Relaxed structures from a DFT study of an O vacancy near the interface of HfO2/SiO2 on Si(001)

They can include metastable forms and reference structures, such as a clean host or a free molecule. Learned potentials proposed many of the starting structures, and made any amorphous part.

A periodic cell (H4Hf33O129Si122), relaxed in HSE06:
288
Lattice="10.8885 0 0 0 10.8885 0 1.0762 -0.3654 37.9438" pbc="T T T"
O 2.861 2.719 0.16
O 8.325 8.108 0.216
Si 4.038 3.842 0.292
Si 9.469 9.26 0.269
Si 1.601 1.722 0.422
Si 2.011 7.049 0.375
Si 4.109 9.387 0.429
Si 7.206 6.969 0.5
Si 7.513 1.791 0.577
Si 9.18 3.567 0.622
Si 0.248 8.14 1.545
Si 2.831 0.047 1.623
Si 8.487 0.01 1.715
Si 5.677 2.772 1.66
Si 3.031 5.456 1.715
Si 5.637 8.189 1.746
Si 8.309 5.379 1.802
Si 0.106 2.754 1.855
Si 4.274 1.373 2.981
Si 9.789 6.788 2.996
Si 1.532 9.524 3
Si 7.038 9.566 3.047
Si 1.564 4.152 3.066
Si 4.345 6.795 3.126
Si 9.787 1.285 3.192
Si 6.928 4.098 3.16
Si 5.632 0.02 4.381
Si 2.93 2.734 4.373
Si 8.352 2.699 4.433
Si 0.216 5.482 4.435
Si 2.915 8.182 4.381
Si 8.407 8.159 4.365
Si 5.645 5.46 4.533
Si 0.258 10.828 4.492
Si 1.608 1.366 5.782
Si 6.983 1.357 5.775
Si 4.251 4.075 5.798
Si 9.735 4.084 5.767
Si 1.569 6.839 5.775
Si 7.06 6.83 5.798
Si 4.287 9.536 5.757
Si 9.735 9.49 5.791
Si 8.362 -0.009 7.105
Si 0.214 2.721 7.123
Si 5.637 2.723 7.13
Si 2.909 5.466 7.127
Si 5.663 8.184 7.129
Si 2.952 0.011 7.151
Si 8.394 5.442 7.154
Si 0.206 8.152 7.155
Si 4.314 1.373 8.514
Si 9.716 1.354 8.466
Si 1.56 4.108 8.481
Si 6.999 4.075 8.487
Si 4.294 6.803 8.482
Si 9.744 6.8 8.527
Si 1.57 9.522 8.488
Si 7.027 9.541 8.493
Si 11.056 -0.028 9.816
Si 8.346 2.7 9.84
Si 2.953 2.778 9.824
Si 5.646 5.439 9.847
Si 2.95 8.174 9.845
Si 5.693 0.018 9.857
Si 11.098 5.435 9.873
Si 8.367 8.171 9.864
Si 1.559 1.373 11.059
Si 9.683 4.077 11.182
Si 1.584 6.814 11.204
Si 6.986 6.81 11.205
Si 4.352 9.53 11.186
Si 7.025 1.352 11.274
Si 4.314 4.099 11.258
Si 9.705 9.53 11.252
Si 2.965 0.081 12.387
Si 11.057 2.647 12.419
Si 5.673 2.723 12.641
Si 2.964 5.51 12.591
Si 8.336 5.456 12.554
Si 5.678 8.174 12.615
Si 11.107 8.165 12.562
Si 8.327 -0.047 12.68
Si 1.527 4.035 13.692
Si 1.667 9.599 13.727
Si 4.276 1.307 13.915
Si 9.778 1.316 13.914
Si 9.726 6.808 13.912
Si 7.009 4.118 14.005
Si 4.254 6.914 14.034
Si 7.001 9.471 14.135
Si 2.617 2.51 15.05
Si 10.927 5.172 15.048
Si 0.555 0.176 15.143
Si 8.716 2.962 15.169
Si 3.28 8.771 15.2
Si 5.095 10.393 15.213
Si 5.851 5.759 15.296
Si 8.237 7.839 15.445
O 1.56 1.383 15.577
O 9.833 4.076 15.645
O 7.056 6.76 15.748
H 0.822 5.795 16.136
O 3.032 3.316 16.397
O 8.152 2.199 16.499
O 11.206 10.246 16.547
H 5.372 -0.07 16.615
O 5.115 5.391 16.701
O 2.501 8.662 16.67
O 8.911 8.099 16.928
Si 1.291 9.364 17.517
Si 2.565 3.385 17.943
O 6.455 3.542 17.905
Si 7.844 2.718 17.998
O 10.024 5.924 17.973
O 1.048 3.99 18.063
Si 5.295 4.646 18.113
Si 9.789 7.514 18.172
O 11.232 8.244 18.194
O 9.204 3.484 18.477
O 2.636 1.909 18.571
O 3.806 4.211 18.613
Si 10.482 4.505 18.629
O 1.963 10.263 18.683
O 7.449 1.496 18.954
O 5.915 5.579 19.282
Si 2.041 0.761 19.52
O 9.023 7.768 19.606
O 11.421 1.245 19.892
O 6.621 10.083 19.984
Si 7.503 0.548 20.246
O 10.696 4.748 20.199
O 9.093 0.244 20.444
Si 6.358 5.208 20.796
O 2.904 0.602 20.87
Si 10.351 1.028 21.055
O 7.798 4.554 21.071
Si 9.203 8.006 21.203
Hf 5.968 8.809 21.318
O 5.259 4.182 21.434
O 6.348 6.681 21.497
O 7.051 1.223 21.632
O 10.392 8.934 21.59
O 3.234 5.785 21.701
Hf 9.69 4.473 21.808
O 10.003 2.424 21.876
O 4.101 8.256 21.889
O 9.306 6.589 22.047
O 7.851 8.577 22.012
O 2.842 3.174 22.187
Si 3.881 4.392 22.211
O 1.505 7.645 22.332
O 10.976 0.287 22.353
Si 3.004 7.2 22.431
O 5.379 10.291 22.584
Hf 3.127 1.049 22.78
O 11.248 4.789 23.134
Hf 0.67 9.257 23.157
Hf 7.58 6.66 23.31
O 2.561 9.975 23.302
Hf 6.566 0.877 23.524
O 4.879 1.967 23.573
O 1.568 1.835 23.708
O 6.457 5.041 23.822
O 3.841 4.62 23.865
O 8.838 4.91 23.927
Hf 10.424 1.573 23.95
O 8.396 2.021 23.997
O 5.888 7.651 24.027
O 3.391 7.235 24.086
Hf 4.437 9.225 24.143
Hf 1.83 3.854 24.162
Hf 10.434 6.094 24.686
O 10.636 10.641 24.739
O 8.734 7.48 24.761
O 6.224 10.183 24.891
Hf 7.5 3.646 25.006
Hf 5.046 5.954 24.992
O 3.714 0.355 25.066
O 11.013 3.089 25.267
O 1.391 5.594 25.356
O 6.567 1.709 25.521
Hf 4.534 2.228 25.698
O 2.703 3.039 25.888
O 5.59 4.039 25.938
Hf 2.186 7.35 26.051
O 3.736 8.806 26.054
O 6.708 6.303 26.32
O 3.762 6.036 26.525
O 8.613 9.787 26.513
O 9.839 6.058 26.574
Hf 6.834 -0.222 26.75
Hf 8.322 7.608 26.767
Hf 10.537 10.428 26.783
O 1.462 0.783 26.856
O 7.996 3.783 26.9
O 1.292 9.126 26.871
Hf 3.035 10.502 26.921
O 9.934 1.464 27.046
Hf 0.941 2.719 27.162
O 4.686 0.939 27.346
O 6.516 8.851 27.563
Hf 6.519 4.944 27.887
O 9.973 7.965 28.035
O 1.94 6.903 28.086
O 7.259 1.166 28.174
O 10.39 3.936 28.189
O 2.244 3.799 28.324
Hf 8.876 2.518 28.37
O 4.912 3.712 28.471
Hf 3.395 5.474 28.506
O 8.049 6.188 28.522
Hf 9.978 5.882 28.73
O 5.233 6.42 28.848
O 2.773 9.741 28.881
O 10.635 10.346 28.866
Hf 0.835 8.528 28.986
Hf 5.597 1.908 29.198
O 0.922 1.886 29.36
O 7.3 3.487 29.403
Hf 5.779 8.358 29.389
O 5.409 10.509 29.643
O 3.734 1.53 29.899
O 11.067 6.95 30.115
Hf 2.356 2.985 30.21
O 9.267 1.884 30.258
O 2.904 5.114 30.386
O 7.385 8.228 30.379
Hf 3.619 10.389 30.527
Hf 10.893 0.501 30.58
O 9.549 4.655 30.761
O 4.427 8.507 30.899
O 0.899 9.371 30.889
O 5.856 2.512 31.242
Hf 7.932 3.257 31.393
O 1.947 0.861 31.604
O 1.069 3.699 31.671
Si 7.72 8.421 31.944
Si 10.588 4.507 31.977
O 3.513 3.397 32.072
O 7.08 4.934 32.094
Hf 11.165 7.875 32.146
O 9.178 7.859 32.202
O 9.883 0.113 32.275
O 2.409 7.224 32.258
O 7.472 9.966 32.323
Si 4.834 2.606 32.514
Hf 2.523 5.198 32.466
O 7.822 1.723 32.627
O 11.249 5.824 32.619
O 3.212 9.851 32.699
O 6.518 7.602 32.763
Si 8.416 0.264 32.925
O 4.254 1.124 32.871
Si 2.743 0.484 32.993
O 4.742 5.966 32.954
Hf 4.065 7.966 32.961
O 9.788 3.602 33.093
Si 6.39 5.953 33.103
O 5.434 3.306 33.857
O 11.189 8.718 33.94
O 1.925 0.79 34.313
O 2.449 5.223 34.425
O 8.27 0.08 34.548
O 7.196 5.851 34.516
Si 9.996 3.442 34.751
O 3.427 7.636 34.819
O 11.518 2.885 35.101
O 3.492 2.524 35.343
O 8.804 2.509 35.269
O 9.635 4.91 35.307
O 9.269 7.46 35.259
Si 5.116 2.787 35.384
Si 2.457 6.473 35.444
Si 10.76 8.14 35.373
O 6.21 1.571 35.524
Si 1.961 1.949 35.456
Si 8.489 6.062 35.488
Si 7.822 1.247 35.567
O 11.84 6.997 35.737
O 5.437 3.786 36.633
O 10.804 9.216 36.619
O 1.875 1.25 36.914
O 2.881 5.905 36.907
O 7.862 6.001 36.983
O 8.158 0.791 37.069
H 10.731 3.619 37.233
H 5.832 9.594 37.163
O 4.099 7.893 37.903

A periodic cell (H8Hf66O259Si244, charge +2), relaxed in HSE06:
577
Lattice="10.8885 10.8885 0 -10.8885 10.8885 0 1.0762 -0.3654 37.9438" pbc="T T T"
O -8.029 13.608 0.14
O 2.857 13.603 0.125
O -2.558 8.099 0.198
O -2.558 18.992 0.187
Si -1.423 9.258 0.283
Si -6.85 14.728 0.297
Si 4.035 14.725 0.281
Si -1.416 20.145 0.265
Si 1.609 1.715 0.43
Si 2.017 7.061 0.409
Si -6.778 9.379 0.425
Si 4.115 9.39 0.434
Si 1.602 12.606 0.417
Si 2.014 17.934 0.377
Si -3.68 6.966 0.507
Si -3.674 17.855 0.497
Si -1.709 3.56 0.625
Si -3.37 12.679 0.591
Si 7.507 12.671 0.6
Si -1.704 14.457 0.62
Si 0.252 19.03 1.547
Si 0.248 8.148 1.565
Si -8.048 10.932 1.626
Si 2.836 10.941 1.626
Si 3.039 5.454 1.728
Si -5.249 8.189 1.748
Si 5.646 8.188 1.745
Si -2.402 10.897 1.728
Si 8.493 10.892 1.722
Si -5.21 13.66 1.665
Si 5.672 13.666 1.666
Si 3.035 16.34 1.713
Si -2.57 5.379 1.804
Si 0.111 13.645 1.85
Si -2.57 16.27 1.801
Si 0.111 2.756 1.855
Si -1.098 6.788 3.002
Si -9.355 9.529 2.998
Si 1.535 9.537 3.006
Si 7.041 9.564 3.049
Si -6.611 12.261 2.982
Si 4.273 12.266 2.984
Si -1.095 17.679 2.994
Si 1.565 4.154 3.069
Si -6.542 6.794 3.122
Si 4.354 6.798 3.128
Si -3.853 9.566 3.052
Si 1.566 15.042 3.064
Si -1.096 1.287 3.191
Si -3.961 4.106 3.159
Si -1.095 12.179 3.192
Si -3.958 14.994 3.156
Si -2.534 2.705 4.43
Si 0.219 5.485 4.44
Si -7.971 8.186 4.38
Si -2.48 8.161 4.371
Si 2.92 8.189 4.383
Si -5.254 10.913 4.386
Si 5.636 10.913 4.38
Si -7.955 13.625 4.376
Si -2.533 13.595 4.432
Si 2.932 13.628 4.378
Si 0.22 16.375 4.435
Si -2.476 19.049 4.369
Si -5.241 5.467 4.534
Si -10.624 10.833 4.494
Si 0.263 10.838 4.498
Si -5.236 16.353 4.536
Si -1.153 4.089 5.766
Si 4.256 4.081 5.797
Si -3.828 6.835 5.801
Si 1.573 6.845 5.774
Si -6.601 9.541 5.755
Si -1.149 9.497 5.791
Si 4.291 9.544 5.755
Si -9.277 12.259 5.783
Si -3.902 12.253 5.774
Si 1.611 12.263 5.786
Si 6.986 12.252 5.772
Si -1.152 14.981 5.766
Si 4.255 14.971 5.798
Si -3.824 17.723 5.8
Si 1.572 17.733 5.773
Si -1.147 20.385 5.789
Si 0.217 2.728 7.123
Si 2.915 5.473 7.127
Si -5.224 8.193 7.13
Si 5.667 8.193 7.129
Si -2.522 10.888 7.105
Si 8.368 10.887 7.103
Si -5.248 13.618 7.132
Si 0.217 13.62 7.125
Si 5.642 13.62 7.13
Si 2.913 16.363 7.127
Si -2.492 5.449 7.156
Si 0.211 8.159 7.157
Si -7.932 10.906 7.154
Si 2.958 10.909 7.153
Si -2.49 16.339 7.158
Si 0.212 19.048 7.157
Si -1.169 1.363 8.463
Si -3.885 4.085 8.487
Si 1.565 4.117 8.478
Si -6.592 6.812 8.479
Si -1.141 6.809 8.526
Si 4.298 6.814 8.479
Si -9.315 9.532 8.489
Si 1.574 9.533 8.486
Si -3.859 9.552 8.491
Si 7.032 9.551 8.49
Si -6.572 12.269 8.516
Si -1.17 12.255 8.463
Si 4.318 12.273 8.513
Si -3.888 14.975 8.486
Si 1.562 15.009 8.48
Si -1.141 17.7 8.527
Si 2.954 2.788 9.828
Si -5.239 5.45 9.846
Si 5.65 5.452 9.848
Si -7.934 8.184 9.846
Si 2.956 8.187 9.845
Si 0.172 10.874 9.814
Si 11.06 10.873 9.817
Si -2.54 13.601 9.839
Si 8.354 13.599 9.841
Si 2.955 13.68 9.823
Si 0.216 5.446 9.872
Si -2.519 8.184 9.864
Si 8.371 8.185 9.866
Si -5.192 10.915 9.861
Si 5.7 10.92 9.855
Si 0.214 16.338 9.875
Si 1.563 1.383 11.063
Si 1.562 12.276 11.055
Si -1.194 4.086 11.178
Si -3.901 6.824 11.199
Si 1.589 6.828 11.202
Si 6.987 6.828 11.201
Si -6.531 9.533 11.186
Si -1.18 9.546 11.248
Si 4.356 9.547 11.179
Si -1.207 14.983 11.176
Si 1.588 17.717 11.207
Si 4.316 4.113 11.257
Si 9.71 9.547 11.253
Si -3.859 12.255 11.272
Si 7.032 12.253 11.272
Si 4.316 15.002 11.255
Si 0.178 2.66 12.427
Si -7.92 10.973 12.386
Si 2.97 10.987 12.384
Si 0.169 13.552 12.408
Si -2.543 5.471 12.54
Si 2.966 5.526 12.591
Si -5.206 8.18 12.621
Si 0.224 8.183 12.56
Si 5.683 8.198 12.61
Si -5.208 13.629 12.64
Si 5.678 13.626 12.636
Si -2.552 16.365 12.553
Si 2.967 16.413 12.593
Si 0.223 19.071 12.566
Si -2.555 10.858 12.68
Si 8.337 10.862 12.685
Si 1.537 4.051 13.698
Si -9.218 9.61 13.738
Si 1.667 9.621 13.724
Si 1.52 14.943 13.68
Si -1.156 6.82 13.9
Si -6.601 12.203 13.901
Si -1.106 12.229 13.906
Si 4.278 12.221 13.912
Si 9.788 12.221 13.925
Si -1.163 17.718 13.91
Si -3.868 4.135 13.985
Si -6.634 6.923 14.045
Si 4.25 6.947 14.023
Si -3.881 15.032 14.004
Si -3.881 9.487 14.128
Si 7.003 9.495 14.129
Si 2.637 2.518 15.039
Si 0.04 5.187 15.046
Si 2.613 13.426 15.04
Si 0.039 16.08 15.043
Si 0.561 11.097 15.135
Si 0.571 0.199 15.154
Si -2.171 2.989 15.167
Si -7.598 8.788 15.207
Si 3.283 8.802 15.196
Si -5.782 10.411 15.211
Si 5.1 10.422 15.21
Si -2.167 13.88 15.16
Si -5.018 5.764 15.289
Si 5.853 5.801 15.284
Si -2.648 7.849 15.428
Si 8.238 7.865 15.441
O 1.573 1.409 15.593
O 1.567 12.299 15.599
O -1.053 4.096 15.666
O -1.051 14.987 15.663
O -3.823 6.772 15.752
O 7.066 6.782 15.767
H 0.818 5.824 16.132
H 0.823 16.702 16.133
O 3.091 3.307 16.391
O 3.029 14.272 16.371
O 0.303 10.266 16.534
O -2.73 13.118 16.498
O 8.117 13.135 16.499
H -5.503 10.842 16.612
H 5.378 10.842 16.615
O 0.341 21.169 16.571
O 5.094 5.452 16.691
O -8.368 8.683 16.69
O 2.508 8.699 16.678
O 5.179 16.243 16.709
O -1.972 8.101 16.92
O -1.973 19.029 16.929
Si 1.276 9.385 17.496
Si 1.313 20.277 17.527
Si 2.59 3.399 17.918
Si 2.576 14.326 17.914
O -4.42 14.511 17.886
O 1.067 3.992 18.014
O -0.857 5.92 17.983
Si 7.858 13.598 18.018
Si -3.052 13.658 17.979
O 6.461 14.411 18.049
O -0.877 16.854 17.987
Si 5.288 4.701 18.088
Si -1.091 7.514 18.148
O 1.054 14.916 18.073
Si 5.316 15.546 18.139
O 0.348 8.251 18.186
Si -1.093 18.45 18.165
O 0.354 19.166 18.212
O -1.658 3.466 18.491
O 2.666 12.832 18.511
O -1.687 14.402 18.497
O 2.648 1.94 18.592
O 3.809 4.247 18.608
Si -0.381 4.491 18.594
O 3.81 15.137 18.619
Si -0.407 15.43 18.614
O -8.905 10.279 18.712
O 1.908 10.3 18.683
O 7.524 12.327 18.946
O -3.492 12.454 18.947
O -4.97 5.624 19.305
O 5.898 5.633 19.276
Si -8.849 11.678 19.519
Si 2.034 11.711 19.453
O -1.855 7.76 19.597
O -1.854 18.726 19.611
O 0.55 12.278 19.839
O 0.51 1.25 19.869
O -4.202 10.1 19.976
O 6.594 10.065 20.019
O -0.124 4.712 20.172
Si -3.387 11.492 20.217
O -0.207 15.673 20.194
Si 7.507 11.409 20.255
O -1.783 11.222 20.374
O 9.09 11.09 20.532
Si -4.473 5.208 20.788
O 2.896 11.536 20.812
Si -4.587 16.147 20.792
O -8.014 11.564 20.902
O -3.048 4.514 21.031
Si -0.551 12.048 20.958
Si -0.521 1.016 21.058
O -3.152 15.507 21.129
Si -1.602 7.968 21.181
Si -1.735 18.95 21.205
Hf -4.787 8.794 21.298
Hf 5.875 8.798 21.321
O -5.745 15.172 21.412
O -4.416 6.67 21.526
O 6.25 6.716 21.519
O -0.334 8.85 21.48
O 5.303 15.096 21.452
O 7.021 12.104 21.626
O -3.826 12.153 21.62
O 3.267 16.706 21.649
O -0.587 19.879 21.709
Hf -1.155 4.461 21.755
Hf -1.217 15.434 21.791
O -0.904 2.393 21.901
O 3.014 5.847 21.862
O -6.655 8.266 21.891
O -0.902 13.38 21.873
O -1.557 6.544 22.017
O -2.902 8.588 22.048
O 7.77 8.587 22
O -1.608 17.523 22.035
O 3.968 8.258 22.061
O 1.61 18.681 22.121
Si 3.801 4.469 22.237
O 0.068 11.247 22.23
O 2.868 14.094 22.152
Si 3.903 15.319 22.181
O 2.78 3.23 22.258
Si 3.062 18.139 22.345
O 0.218 0.345 22.351
O -5.35 10.231 22.587
O 5.323 10.292 22.585
Si 2.89 7.222 22.691
Hf 3.155 11.994 22.696
Hf -7.838 11.987 22.812
O 1.383 7.645 23.022
Hf 0.631 9.504 23.077
O 0.374 15.727 23.116
Hf 0.721 20.159 23.137
O 0.35 4.695 23.162
O 2.521 10.074 23.241
Hf -3.233 6.635 23.341
O -8.254 10.007 23.291
Hf -3.316 17.564 23.303
Hf 6.566 11.734 23.509
Hf -4.331 11.786 23.5
O -6.049 12.827 23.549
O 1.561 12.735 23.637
O 4.892 12.858 23.572
O -4.41 5.052 23.827
O 3.836 15.543 23.835
O -4.413 15.93 23.833
Hf -0.47 1.605 23.938
O 1.541 1.913 23.864
O -2.089 4.707 23.901
O 3.863 4.655 23.896
Hf -0.48 12.499 23.908
O -2.033 15.787 23.93
O 8.383 12.821 24.032
O -2.485 12.893 23.994
O 3.401 18.147 24.024
O -4.907 7.645 24.069
O 5.915 7.654 24.065
Hf -6.403 9.222 24.108
Hf 1.837 14.756 24.129
Hf 1.884 3.903 24.209
Hf 4.46 9.248 24.191
O 3.469 7.241 24.277
O -0.268 10.577 24.642
O 0.592 18.751 24.648
O 10.648 10.682 24.716
Hf -0.458 16.95 24.71
O -1.89 7.251 24.824
O -2.153 18.341 24.772
O 6.258 10.147 24.872
O -4.686 10.205 24.922
Hf -0.59 5.534 24.971
Hf 5.121 5.94 25.045
Hf 7.4 14.446 25.017
Hf -3.376 14.523 25.024
Hf 5.059 16.847 24.974
O 3.739 11.185 25.068
O -7.206 11.283 25.098
O 0.104 13.964 25.222
O 1.383 5.801 25.317
O 0.07 3.393 25.38
O 1.397 16.402 25.409
O -4.331 12.614 25.496
O 6.528 12.55 25.535
Hf -6.354 13.1 25.727
Hf 4.502 13.088 25.691
O 2.676 13.887 25.844
O 2.707 3.107 25.945
O 5.534 14.901 25.91
O -7.154 8.808 26.014
O -5.272 14.916 25.954
Hf 2.179 18.231 25.998
Hf 2.379 7.284 26.224
O 3.825 8.82 26.164
O -4.138 6.25 26.32
O 6.743 6.275 26.354
O -2.235 9.702 26.472
O 8.654 9.782 26.502
O 3.772 16.945 26.494
O 3.843 5.964 26.623
O -1.068 16.89 26.591
O 1.22 8.995 26.709
Hf 6.878 10.617 26.739
O -1.113 5.865 26.81
Hf -2.541 7.524 26.838
Hf 8.347 7.583 26.788
Hf -0.343 10.428 26.787
Hf 10.568 10.474 26.775
Hf -4.012 10.612 26.756
O 1.438 11.626 26.789
O 1.481 0.818 26.865
O -2.924 3.735 26.883
Hf -7.851 10.49 26.926
Hf 3.051 10.513 26.948
O -2.872 14.643 26.913
O 1.302 20.041 26.86
O -0.935 1.505 26.994
O -0.971 12.329 26.994
Hf 0.939 13.591 27.139
Hf 0.956 2.736 27.259
O -6.189 11.824 27.36
O 4.619 11.846 27.359
O -4.318 8.805 27.571
O 6.566 8.814 27.564
Hf -4.385 4.917 27.918
Hf -4.326 15.801 27.923
O 1.939 17.798 28.039
O -0.893 18.818 28.02
O -0.929 7.864 28.104
O 2.114 6.94 28.211
O -3.607 12.015 28.163
O 7.237 12.009 28.17
O -0.48 14.784 28.174
O -0.526 3.878 28.318
O 2.252 14.661 28.281
O 2.24 3.799 28.413
Hf -1.995 13.371 28.381
Hf 8.853 13.355 28.381
O -5.954 14.587 28.499
O 4.908 14.574 28.476
Hf 3.367 16.361 28.482
Hf 3.495 5.407 28.643
O -2.924 6.188 28.607
O -2.814 17.054 28.554
Hf -0.887 16.735 28.745
O -5.682 6.398 28.832
O -0.25 10.296 28.818
O 10.618 10.343 28.846
Hf -1.005 5.792 28.93
O 5.305 6.387 28.906
O -8.115 9.729 28.89
O 2.68 9.749 28.859
Hf 0.815 8.451 29.006
Hf 0.834 19.41 28.974
Hf -5.273 12.752 29.215
Hf 5.574 12.767 29.201
O 0.933 12.729 29.307
O 0.928 1.85 29.372
Hf -5.096 8.324 29.403
Hf 5.801 8.349 29.403
O -3.566 14.329 29.408
O 7.311 14.361 29.399
O -5.46 10.483 29.63
O 5.367 10.471 29.597
O -7.139 12.393 29.906
O 3.72 12.388 29.901
O 0.207 17.817 30.097
O 0.221 6.872 30.15
Hf 2.347 13.858 30.184
Hf 2.35 2.925 30.289
O -1.596 12.73 30.25
O 9.249 12.738 30.262
O 2.868 15.983 30.349
O -3.495 8.213 30.395
O 7.408 8.256 30.383
O 2.974 5.042 30.478
Hf 3.584 10.348 30.515
Hf -7.25 10.366 30.536
Hf 0.007 11.352 30.57
Hf 10.884 11.351 30.597
O -1.324 15.514 30.735
O -1.359 4.653 30.828
O -6.444 8.488 30.897
O 4.401 8.477 30.869
O 0.858 9.32 30.875
O 0.864 20.246 30.879
O -5.039 13.388 31.247
O 5.857 13.352 31.231
Hf -2.949 14.124 31.417
Hf 7.916 14.099 31.424
O 1.948 0.853 31.601
O 1.922 11.703 31.582
O 1.049 3.684 31.702
O 1.068 14.541 31.655
Si -0.312 4.485 32.047
Si -3.159 8.381 31.966
Si 7.731 8.392 31.96
O 3.524 14.269 32.025
Si -0.293 15.362 31.962
O 3.482 3.32 32.148
O -3.83 4.891 32.092
O -3.812 15.794 32.09
O -1.701 7.799 32.192
Hf 0.287 7.844 32.199
O 2.418 18.085 32.243
O -1.705 18.697 32.195
Hf 0.285 18.734 32.154
O 2.406 7.179 32.277
O -0.997 10.971 32.259
O 9.879 10.986 32.288
O -3.397 9.921 32.353
O 7.481 9.927 32.367
Hf 2.526 5.154 32.542
Si -6.049 13.445 32.536
Si 4.823 13.458 32.502
Hf 2.534 16.061 32.467
O -3.065 12.566 32.603
O 7.807 12.57 32.644
O 0.374 16.678 32.596
O 0.354 5.797 32.687
O 6.506 7.565 32.736
O -7.707 9.814 32.675
O 3.187 9.814 32.672
O -4.369 7.561 32.766
O -6.612 11.941 32.844
O 4.228 11.977 32.833
Si -2.457 11.119 32.937
O 4.736 5.931 32.968
Hf -6.825 7.94 32.976
Hf 4.063 7.934 32.972
Si 8.418 11.121 32.962
Si -8.143 11.342 32.995
Si 2.72 11.337 32.981
O 4.735 16.826 32.952
O -1.124 3.563 33.125
Si -4.504 5.913 33.113
Si 6.387 5.921 33.108
O -1.118 14.469 33.068
O 5.423 14.156 33.839
O -5.435 14.149 33.862
O 0.297 19.591 33.928
O 0.285 8.723 33.953
O 1.931 0.767 34.309
O 1.908 11.652 34.297
O 2.445 16.095 34.414
O 2.464 5.202 34.481
O -3.685 5.813 34.514
O -3.692 16.724 34.511
O 8.281 10.949 34.578
O -2.594 10.959 34.555
Si -0.901 14.315 34.742
Si -0.899 3.412 34.793
O 3.43 7.622 34.817
O 3.417 18.502 34.811
O 0.632 2.856 35.1
O 0.621 13.751 35.071
O -1.622 7.441 35.249
O -2.104 13.394 35.246
O -1.626 18.342 35.239
O 3.5 2.495 35.326
O -1.25 4.891 35.32
O 3.481 13.388 35.309
O 8.79 13.376 35.297
O -1.25 15.792 35.275
Si -0.14 8.136 35.394
Si 1.951 12.814 35.447
Si -5.765 13.645 35.401
Si 5.106 13.649 35.38
Si 2.445 17.34 35.448
Si -0.135 19.019 35.371
Si 1.968 1.923 35.465
Si -2.4 6.042 35.502
Si 2.46 6.472 35.481
O -4.675 12.423 35.531
O 6.198 12.431 35.513
Si -2.397 16.94 35.487
Si -3.06 12.12 35.58
Si 7.809 12.112 35.598
O 0.95 6.995 35.726
O 0.938 17.863 35.71
O -0.088 9.214 36.626
O -5.444 14.66 36.629
O 5.432 14.661 36.611
O -0.076 20.096 36.607
O 1.886 1.224 36.915
O 2.874 5.916 36.939
O 1.872 12.123 36.903
O 2.87 16.785 36.906
O -3.033 5.995 36.987
O -3.016 16.876 36.978
O -2.708 11.675 37.074
O 8.131 11.661 37.097
H -0.165 3.607 37.23
H -5.058 9.588 37.156
H 5.83 9.593 37.161
H -0.166 14.502 37.221
O -6.785 7.884 37.885
O 4.101 7.898 37.906
